Relaxed point defects in ScNbO4 (P2/c)

Each is one defect in a periodic cell, named by the atoms that it adds and removes. Nearby atoms may have rearranged, and its site needn't be the most stable one. Unless it was free, the lattice is the bulk crystal's, which may come from another functional.

One interstitial Co atom (CoNb12O48Sc12, net moment 1 μB), relaxed in r2SCAN with the lattice free:
73
Lattice="-4.9393 -5.7083 5.1248 -4.9353 5.6819 5.0991 5.1919 0.0478 -20.4308" pbc="T T T"
O 4.059 -0.636 -18.367
Nb 2.701 1.8 -16.614
O 1.604 2.257 -15.027
O 1.366 -0.648 -14.839
Sc 0.226 -4.674 -13.994
Sc 0.239 1.049 -14.035
O -0.924 -0.641 -13.225
O -1.144 -3.444 -13.069
O -1.121 2.253 -13.026
O 1.563 -2.238 -12.42
O 1.333 0.657 -12.284
Sc 0.178 -1.037 -11.473
Nb -2.229 1.798 -11.455
O -0.983 -5.059 -10.694
O -0.967 0.643 -10.66
O -1.19 -2.254 -10.512
O -1.212 3.45 -10.523
O -3.306 2.213 -9.849
O -3.493 -0.653 -9.699
O 1.287 -0.648 -9.726
Nb -2.243 -1.82 -8.908
Sc 0.134 1.045 -8.919
Nb -2.325 3.872 -8.938
O -1.003 -0.656 -8.106
O -1.258 -3.474 -7.975
O -1.233 2.247 -7.936
O -3.363 -2.255 -7.331
O 1.252 0.679 -7.179
O -3.585 0.632 -7.147
Nb -2.354 -3.89 -6.381
Sc -4.771 -1.07 -6.386
Nb -2.333 1.78 -6.356
Sc 0.102 -0.998 -6.348
O -1.052 0.655 -5.539
O -1.288 -2.232 -5.435
O -1.327 3.424 -5.394
O -3.423 -3.452 -4.771
O -3.43 2.225 -4.772
O -3.638 -0.685 -4.622
Nb -2.365 -1.835 -3.851
Sc -4.814 1.002 -3.846
Sc 0.088 1.051 -3.8
Nb -2.401 3.887 -3.81
O -6.004 -0.663 -3.048
O -1.082 -0.674 -2.985
O -1.343 2.232 -2.879
O -3.477 -2.196 -2.193
O -3.471 3.463 -2.218
O -3.743 0.671 -2.106
Nb -2.382 -3.907 -1.271
Sc -5.011 -1.071 -1.261
Co -2.419 -0.602 -1.312
Nb -2.415 1.856 -1.275
O -6.044 0.639 -0.467
O -1.098 0.653 -0.454
O -1.377 -2.184 -0.445
O -3.458 -3.493 0.341
O -3.493 2.236 0.332
O -3.761 -0.661 0.377
O -3.712 5.024 0.491
Sc -4.848 0.964 1.243
Nb -2.442 -1.895 1.37
O -6.051 -0.686 2.087
O -6.299 2.193 2.195
O -3.608 -2.331 2.933
O -3.502 3.394 2.857
O -3.753 0.605 3.014
Sc -4.916 -1.06 3.821
Sc -4.75 4.61 3.853
O -6.064 0.648 4.648
O -6.297 -2.256 4.806
Nb -7.372 -1.834 6.395
O -8.668 0.587 8.148
